Relaxed structures: amorphous Zr57Nb34La9 oxide

A learned potential made each cell by melting and quenching, and DFT then relaxed it at 0 K.

A cell of the glass, with its volume free (La3Nb11O68Zr18), relaxed in r2SCAN+rVV10:
100
Lattice="10.9243 0 0 0 10.9243 0 0 0 10.9243" pbc="T T T"
Zr 7.544 10.362 0.129
O 3.858 5.239 0.213
La 1.137 10.08 0.152
O 5.552 10.064 0.297
Zr 1.342 2.76 0.421
O 8.549 4.913 0.491
O 3.408 2.571 0.634
O 10.436 8.139 0.648
Zr 10.548 5.822 0.776
O 7.053 1.18 1.13
Zr 7.755 3.097 1.071
O 4.472 7.55 1.21
Zr 4.815 1.04 1.284
Nb 2.875 6.523 1.323
La 6.783 6.579 1.366
O 3.35 10.575 1.501
O 0.76 4.22 1.701
O 8.653 9.909 1.933
O 6.403 4.284 1.996
O 1.439 1.694 2.237
O 0.867 6.692 2.191
O 9.183 6.694 2.235
O 0.488 9.731 2.45
O 9.243 2.806 2.464
Nb 9.972 8.34 2.738
Zr 4.389 9.14 2.661
O 4.94 2.362 2.798
O 3.031 5.222 2.829
O 6.485 8.625 2.778
O 2.742 7.899 2.89
O 5.638 10.867 3.033
Zr 1.634 3.462 3.543
Zr 4.934 4.323 3.476
Nb 7.586 10.406 3.51
O 5.675 6.229 3.649
Zr 1.059 0.195 3.781
O 9.655 0.168 4.008
O 7.476 1.374 4.129
Nb 9.305 2.048 4.147
Nb 1.523 6.669 4.113
O 8.578 8.608 4.057
O 3.049 10.653 4.235
O 0.052 7.812 4.389
O 0.372 2.093 4.518
O 3.356 3.243 4.494
O 0.854 4.98 4.582
Zr 6.609 7.704 4.673
O 4.726 8.7 4.708
La 4.817 1.322 4.961
O 6.088 3.78 5.178
O 7.852 6.006 5.192
O 7.015 9.957 5.284
O 2.723 7.134 5.399
O 8.98 3.347 5.465
O 0.943 10.126 5.563
Zr 3.018 9.174 5.817
Nb 7.579 4.474 6.087
O 2.849 1.351 6.747
O 6.589 7.909 6.729
O 5.97 0.704 7.126
O 9.106 0.044 7.156
O 1.62 8.374 7.187
Zr 10.802 9.474 7.163
Zr 7.329 9.946 7.315
O 4.001 9.682 7.447
O 9.452 4.82 7.734
O 6.828 5.431 7.653
O 0.124 2.532 7.832
O 7.641 3.03 7.812
O 1.429 5.635 7.933
O 8.944 8.569 7.955
O 4.814 3.169 8.072
O 0.504 0.098 8.201
Nb 1.886 1.496 8.22
Nb 0.201 4.364 8.387
O 4.14 6.748 8.384
Nb 5.932 7.099 8.362
Nb 6.194 2.005 8.473
Zr 2.16 7.358 8.828
O 6.155 8.976 8.908
Zr 9.578 1.135 8.982
O 7.488 0.434 9.164
O 0.371 8.575 9.183
O 2.264 3.176 9.265
Zr 8.025 4.668 9.342
Zr 4.361 10.099 9.435
O 2.73 0.443 9.532
O 9.626 6.333 9.737
Nb 9.472 8.195 9.824
O 6.681 6.293 9.896
O 5.063 1.352 9.987
O 8.782 2.694 10.1
Zr 4.236 3.619 10.05
O 3.015 8.793 10.056
O 6.358 3.568 10.201
O 0.091 4.245 10.235
O 9.521 10.333 10.157
O 0.305 1.376 10.413
O 1.598 6.549 10.742
O 7.885 8.349 10.854

A cell of the glass, with its volume free (La3Nb11O68Zr18), relaxed in r2SCAN+rVV10:
100
Lattice="11.0335 0 0 0 11.0335 0 0 0 11.0335" pbc="T T T"
O 4.658 5.181 0.026
Nb 8.266 9.001 0.041
O 1.144 2.607 0.111
O 4.637 7.792 0.123
O 10.774 0.591 0.291
O 2.121 8.729 0.426
Nb 5.062 3.381 0.726
O 9.632 4.811 0.923
O 2.122 0.133 0.979
Zr 8.29 3.114 1.1
Zr 3.874 9.569 1.101
O 6.469 2.275 1.284
O 3.54 2.54 1.38
O 2.515 6.062 1.388
O 6.486 6.389 1.407
Zr 0.682 5.429 1.847
O 7.885 8.499 1.795
Zr 4.432 6.37 1.933
Zr 0.627 1.509 1.967
Nb 8.328 6.266 2.001
O 9.556 2.083 2.257
O 10.213 6.823 2.326
O 0.65 3.563 2.629
O 4.933 4.388 2.567
O 4.748 10.784 2.565
O 7.847 4.526 2.679
O 4.548 8.25 2.677
O 7.755 10.96 3.238
O 10.602 10.994 3.157
O 1.96 1 3.493
La 6.405 9.196 3.82
Nb 9.027 1.024 3.881
O 1.034 5.981 3.873
O 3.697 6.138 3.93
O 8.184 6.756 3.896
Zr 3.917 0.544 4.101
O 0.475 8.585 4.161
O 2.744 9.601 4.219
O 7.912 2.525 4.426
Nb 4.272 4.202 4.408
Zr 10.291 6.987 4.436
O 4.929 2.408 4.541
O 2.559 3.62 4.508
Zr 2.413 7.624 4.594
Zr 0.928 10.579 4.626
Zr 0.492 3.649 4.747
Zr 7.876 4.528 4.827
O 10.795 1.839 4.885
O 9.882 4.909 4.911
O 5.933 5.258 5.164
O 5.396 10.767 5.218
O 8.722 0.227 5.717
O 2.477 0.265 6.072
O 9.487 7.605 6.205
O 3.844 7.704 6.156
La 6.454 1.516 6.338
O 1.161 7.326 6.276
O 3.864 4.864 6.433
O 6.658 7.563 6.407
O 0.012 10.068 6.496
Nb 5.085 6.469 6.643
O 7.67 3.858 6.71
O 1.021 3.991 6.706
O 3.944 2.34 7.161
Nb 0.076 8.359 7.405
Nb 9.339 0.089 7.543
Nb 2.611 3.789 7.584
Nb 3.146 0.679 7.735
Zr 8.126 7.585 7.799
O 9.415 1.986 7.907
O 7.564 0.004 8.126
O 4.889 0.089 8.092
O 9.323 9.21 8.173
O 5.107 6.408 8.511
O 6.595 2.289 8.611
O 10.164 6.913 8.552
O 1.996 2.169 8.672
Zr 8.061 3.582 8.68
O 7.837 5.757 8.721
O 10.83 0.15 8.883
O 1.18 8.579 8.883
O 2.58 4.844 9.014
O 10.119 4.14 9.274
O 2.414 10.922 9.359
O 7.141 8.215 9.589
Zr 6.141 0.613 9.691
Zr 10.724 1.98 9.746
La 2.768 6.931 10.017
O 4.679 2.376 10.141
Nb 9.966 5.813 10.072
Zr 6.357 6.263 10.299
O 8.819 2.286 10.4
O 7.067 4.288 10.646
Zr 0.818 10.015 10.551
Zr 2.89 1.534 10.726
O 0.556 6.141 10.817
O 4.616 10.917 10.849
O 10.095 9.007 10.917
O 7.525 10.677 10.88
O 8.513 6.792 11.028

A cell of the glass, with its volume free (La3Nb11O70Zr19), relaxed in r2SCAN+rVV10:
103
Lattice="10.783 0 0 0 10.783 0 0 0 10.783" pbc="T T T"
O 10.651 1.817 0.19
O 2.827 2.273 0.157
O 8.205 8.579 0.162
Zr 10.306 8.853 0.243
O 10.76 6.733 0.316
O 5.704 9.084 0.307
Zr 8.478 2.751 0.772
O 4.4 5.004 0.894
O 3.349 10.664 0.861
O 7.552 0.702 1.141
O 6.572 3.405 1.115
Zr 1.288 3.051 1.266
O 10.091 3.946 1.261
Zr 3.771 8.8 1.431
O 7.044 6.047 1.488
O 1.598 5.096 1.604
La 4.86 1.76 1.742
O 1.14 8.972 1.679
O 9.905 10.487 1.767
Zr 7.26 8.041 1.883
Zr 10.423 5.739 2.105
O 9.322 7.524 2.279
Nb 3.438 5.275 2.443
O 2.912 7.142 2.414
O 1.356 1.415 2.523
O 2.996 3.338 2.623
O 5.34 8.426 2.777
Nb 0.645 10.509 2.808
O 8.206 2.63 2.884
Zr 8.162 0.587 3.242
Zr 6.997 4.579 3.233
O 5.148 5.863 3.343
O 5.43 3.249 3.356
O 8.014 9.341 3.385
O 2.757 9.794 3.419
O 6.14 0.697 3.62
O 9.059 5.066 3.615
O 0.631 3.821 3.867
O 0.325 6.515 3.873
Zr 1.804 7.924 4.024
O 7.308 6.993 4.114
O 10.195 0.809 4.205
O 0.155 9.186 4.247
O 3.737 1.328 4.336
Zr 9.271 7.862 4.429
O 2.919 5.25 4.468
Nb 5.485 7.353 4.525
Zr 2.518 3.156 4.641
O 3.631 7.933 4.917
Nb 3.968 10.329 4.987
Zr 5.886 2.229 5.055
Nb 10.341 4.805 5.136
O 6.715 4.206 5.182
O 5.677 9.207 5.374
O 7.993 0.934 5.483
O 4.235 3.247 5.938
O 9.396 3.384 5.9
O 9.554 6.392 5.905
Nb 10.212 1.49 5.983
O 1.262 2.032 5.982
O 1.423 7.546 6.003
O 5.113 6.279 6.096
O 8.439 8.77 6.163
O 2.692 10.271 6.181
O 1.325 4.569 6.37
O 5.267 0.669 6.456
Zr 2.911 6.24 6.474
Zr 7.066 10.202 6.538
O 6.745 2.724 7.14
Zr 5.569 4.566 7.074
O 10.336 0.109 7.22
O 7.384 5.263 7.634
O 3.787 7.834 7.665
O 3.557 4.765 7.811
La 1.463 9.03 7.829
O 10.185 2.528 7.943
Zr 2.053 3.291 7.917
La 8.374 7.286 8.026
O 7.06 0.459 8.284
Zr 8.459 3.663 8.277
O 1.759 6.612 8.343
Nb 5.521 1.722 8.388
O 3.63 1.909 8.378
O 9.876 5.289 8.391
O 6.515 8.908 8.398
O 1.395 1.448 8.743
O 10.423 7.957 9.05
O 3.697 10.071 8.957
O 5.677 3.577 9.099
Nb 4.795 8.171 9.157
Nb 10.306 1.064 9.307
Nb 0.488 5.921 9.42
O 5.735 6.537 9.365
O 8.459 1.965 9.616
O 1.283 4.177 9.601
O 9.26 10.295 9.709
Nb 2.776 0.594 9.92
O 1.026 10.258 10.007
O 5.485 1.033 10.154
O 8.153 4.417 10.176
Zr 7.187 10.387 10.212
O 3.456 7.845 10.498
Zr 6.195 4.984 10.637

A cell of the glass, with its volume free (La3Nb11O68Zr18), relaxed in r2SCAN+rVV10:
100
Lattice="10.7544 0 0 0 10.7544 0 0 0 10.7544" pbc="T T T"
O 6.036 8.023 0.039
O 4.222 10.33 0.131
O 2.976 1.922 0.353
O 6.106 5.295 0.506
Zr 10.188 6.99 0.512
O 8.441 8.055 0.551
O 0.594 4.92 0.777
O 1.309 7.448 0.8
O 8.813 1.649 0.999
O 5.576 2.063 0.985
O 3.82 7.633 1
O 0.053 10.673 0.971
O 6.806 10.353 1.136
Zr 9.778 3.766 1.427
Zr 7.2 6.703 1.497
O 8.998 5.695 1.734
Zr 4.987 9.245 1.682
O 2.644 3.768 1.844
O 2.148 9.481 2.142
Zr 7.069 1.335 2.196
Zr 3.9 2.091 2.229
Zr 2.239 7.43 2.557
O 10.36 8.238 2.644
Nb 0.294 10.023 2.724
O 4.27 0.154 2.779
O 6.29 7.899 2.775
O 8.233 3.136 2.853
O 0.288 3.321 3.041
O 6.546 5.357 3.284
O 3.322 5.79 3.462
O 0.812 6.047 3.464
O 3.973 8.358 3.496
O 5.631 2.476 3.587
Nb 1.857 4.37 3.591
O 1.483 0.511 3.753
O 7.093 0.242 3.895
O 9.712 10.746 3.876
O 3.164 2.751 4.007
Zr 5.136 6.655 4.056
Nb 7.705 4.189 4.347
Zr 3.043 10.038 4.312
O 1.318 8.567 4.414
O 8.616 8.261 4.599
Zr 10.444 7.32 4.674
O 8.859 5.536 4.822
La 0.102 1.935 5.114
Nb 8.1 9.988 5.075
Nb 4.73 2.566 5.348
O 4.212 0.518 5.395
O 1.424 4.075 5.361
O 8.736 2.718 5.55
O 6.523 3.728 5.762
O 4.151 4.273 5.823
O 5.768 6.781 5.81
O 3.722 8.948 6.043
O 6.665 9.453 6.168
O 2.966 2.276 6.523
O 8.994 0.076 6.576
O 1.001 0.254 6.616
O 1.833 6.364 6.582
O 10.077 7.973 6.72
O 5.869 1.492 6.762
La 7.706 6.561 7.015
Zr 5.07 10.216 7.094
Zr 7.645 2.337 7.177
Zr 2.571 4.387 7.183
O 10.121 5.362 7.196
Nb 3.156 7.646 7.351
O 0.612 2.809 7.559
O 1.572 8.756 7.64
Nb 1.928 1.414 7.822
Zr 10.433 9.731 7.811
O 3.883 5.852 7.905
O 7.939 4.213 7.995
Zr 0.463 6.785 8.219
O 3.505 0.34 8.403
O 4.684 8.399 8.353
O 7.735 8.338 8.541
O 9.077 2.019 8.718
Zr 10.003 4.049 8.713
O 2.895 2.938 8.939
O 6.269 5.935 8.853
O 1.296 4.887 8.96
O 6.163 10.653 9.035
O 5.94 2.803 9.134
O 0.727 0.383 9.176
O 2.559 7.338 9.279
O 10.651 8.39 9.469
O 9.772 6.003 9.568
O 8.977 10.35 9.562
Nb 6.797 4.349 9.731
Zr 4.601 1.331 9.914
Zr 4.512 6.741 9.874
Nb 7.278 9.326 9.951
Nb 9.884 1.085 10.307
La 2.084 9.394 10.383
O 0.173 2.755 10.484
O 8.485 3.973 10.487
O 3.554 5.01 10.506
Nb 2.151 3.888 10.647

A cell of the glass, with its volume free (La3Nb11O70Zr19), relaxed in r2SCAN+rVV10:
103
Lattice="10.9026 0 0 0 10.9026 0 0 0 10.9026" pbc="T T T"
O 9.082 8.39 0.031
O 7.337 5.509 0.13
O 4.516 5.711 0.112
O 1.256 9.639 0.229
O 9.423 3.178 0.405
Nb 2.688 6.394 0.365
O 0.966 2.495 0.585
La 5.564 3.528 0.881
O 7.97 1.026 0.952
Zr 7.497 7.939 1.215
O 6.231 9.69 1.189
Nb 8.696 4.856 1.278
O 3.38 2.394 1.392
O 1.382 7.49 1.387
Zr 10.132 1.337 1.481
O 3.529 10.155 1.605
O 0.073 4.718 1.805
O 2.73 5.399 1.999
Nb 1.812 9.418 2.045
O 0.86 0.201 2.199
O 7.588 3.831 2.265
O 8.884 6.48 2.308
Zr 1.801 3.443 2.38
O 6.223 6.806 2.405
O 5.776 1.774 2.462
Zr 7.191 0.277 2.82
Zr 3.957 0.882 2.883
O 9.324 0.118 2.961
O 4.943 4.386 2.991
O 0.06 2.407 3.116
O 7.825 8.842 3.075
La 0.334 6.405 3.36
O 2.717 7.712 3.531
O 5.418 10.444 3.602
O 0.295 8.927 3.661
O 2.519 2.094 3.812
O 2.488 10.422 3.901
Zr 3.818 5.836 3.971
Nb 7.115 6.854 4.05
O 2.112 4.626 4.241
Zr 0.818 0.862 4.335
O 7.654 1.989 4.272
Zr 6.178 3.408 4.346
Zr 9.304 9.492 4.433
O 7.327 5.116 4.516
O 8.859 7.384 4.919
O 4.693 1.671 4.976
O 5.521 7.098 4.971
O 7.58 10.596 4.998
Zr 2.278 8.737 5.271
O 4.555 4.433 5.408
O 9.979 0.443 5.555
Zr 5.581 10.652 5.592
Zr 3.114 3.086 5.693
O 10.099 5.251 5.654
O 1.118 2.313 5.88
O 3.254 6.75 5.888
O 4.101 9.395 5.856
O 0.835 7.279 5.967
O 1.214 10.336 6.05
Zr 8.13 1.49 6.197
O 9.865 8.979 6.382
O 6.728 3.133 6.491
Nb 9.956 6.97 6.568
O 6.567 8.98 6.555
Zr 0.085 3.803 6.844
O 9.515 2.568 7.047
O 2.127 4.427 7.048
Zr 4.798 7.742 6.95
O 6.333 0.793 7.258
Nb 10.775 10.535 7.413
O 3.951 2.434 7.554
Zr 2.102 6.345 7.645
O 2.684 8.395 7.593
O 6.492 6.862 7.936
O 0.031 5.916 7.991
Nb 5.773 2.491 8.124
O 8.841 10.737 8.062
O 8.93 7.456 8.24
Zr 7.306 8.876 8.351
O 1.321 0.279 8.517
O 4.071 6.299 8.472
O 0.174 8.991 8.557
O 5.159 9.022 8.634
O 0.427 3.198 8.873
O 6.017 4.298 9.002
O 7.652 2.243 9.096
Zr 2.144 9.331 9.367
Nb 5.734 6.037 9.48
O 1.576 7.181 9.679
La 2.711 1.905 9.752
Zr 10.334 7.44 9.764
O 6.903 10.339 9.785
Nb 8.283 0.766 9.942
O 5.056 2.089 9.884
O 3.684 10.669 9.902
O 10.083 0.649 10.419
O 1.965 4.786 10.439
O 6.365 7.807 10.367
Nb 0.157 3.972 10.504
O 9.984 5.584 10.509
Nb 5.045 9.481 10.586
O 3.653 8.154 10.771

A cell of the glass, with its volume free (La3Nb11O68Zr18), relaxed in r2SCAN+rVV10:
100
Lattice="10.8476 0 0 0 10.8476 0 0 0 10.8476" pbc="T T T"
O 5.267 3.843 0.041
O 3.963 10.161 0.036
Nb 6.079 5.84 0.097
O 10.151 7.499 0.188
O 10.448 3.481 0.338
O 2.027 8.042 0.306
La 0.291 9.825 0.264
O 7.905 2.195 0.541
O 6.972 9.721 0.51
Nb 3.022 0.897 0.6
O 5.179 7.706 0.763
O 9.269 0.115 1.269
O 2.387 2.731 1.285
Nb 1.09 4.189 1.341
Zr 3.483 8.713 1.457
O 4.523 1.421 1.827
O 5.39 5.416 1.842
O 7.589 6.664 1.912
O 2.21 10.446 1.878
Zr 4.347 3.569 2.143
Zr 6.589 8.573 2.134
Zr 9.638 7.24 2.166
O 10.784 5.482 2.27
O 2.776 5.11 2.368
O 0.027 8.931 2.493
O 4.962 9.716 2.63
O 6.205 3.287 2.94
O 8.388 8.796 3.008
O 0.901 3.367 3.294
O 2.633 7.936 3.26
Zr 9.337 10.809 3.325
O 9.314 1.969 3.405
Zr 6.602 5.385 3.591
O 5.553 7.365 3.658
Zr 4.623 0.506 3.811
O 8.497 4.473 3.759
O 3.609 2.515 3.932
O 7.412 0.363 3.98
O 0.406 0.478 3.988
Nb 3.018 6.146 3.994
Zr 1.318 9.501 4.053
Zr 7.617 2.499 4.221
O 4.497 4.88 4.241
O 9.871 6.76 4.194
Zr 10.419 4.631 4.296
O 2.794 0.114 4.494
Zr 1.617 2.014 4.619
O 1.576 5.535 4.859
O 10.149 9.303 4.948
O 7.323 6.623 5.231
O 5.695 1.553 5.281
O 5.085 9.783 5.349
O 6.588 4.063 5.351
Nb 8.981 7.936 5.439
Nb 5.657 8.046 5.484
O 7.418 9.049 5.516
O 3.873 6.992 5.658
O 0.105 2.971 5.836
Zr 4.633 3.225 5.773
O 1.704 8.77 5.96
O 8.183 2.163 6.246
Zr 7.168 0.161 6.281
O 2.711 2.516 6.315
O 9.989 5.255 6.261
O 9.095 10.773 6.842
La 7.562 5.026 7.147
O 4.915 4.679 7.173
Zr 9.887 1.622 7.344
O 5.676 7.504 7.335
O 8.982 7.53 7.251
O 0.931 0.391 7.358
Nb 0.273 4.573 7.642
Zr 3.956 6.299 7.632
Nb 1.767 9.492 7.633
O 4.722 2.178 7.749
O 6.543 10.304 7.93
O 1.989 5.519 7.951
O 3.314 10.505 8.02
Zr 2.59 1.621 8.192
O 0.946 2.91 8.342
O 9.444 3.761 8.311
O 2.919 7.942 8.52
O 7.028 3.391 8.822
O 0.468 8.663 8.827
O 10.5 6.009 8.887
O 9.061 1.472 9.299
Zr 9.094 7.778 9.283
La 5.362 9.082 9.302
Nb 5.523 2.509 9.455
O 4.864 6.098 9.552
Zr 1.413 6.857 9.628
O 9.026 9.744 9.735
O 7.274 7.22 9.814
O 3.621 2.057 9.943
O 6.198 0.889 10.026
O 1.606 0.641 10.158
Nb 8.797 3.342 10.243
Nb 8.022 0.31 10.656
O 7.827 4.889 10.709
O 1.718 5.229 10.799
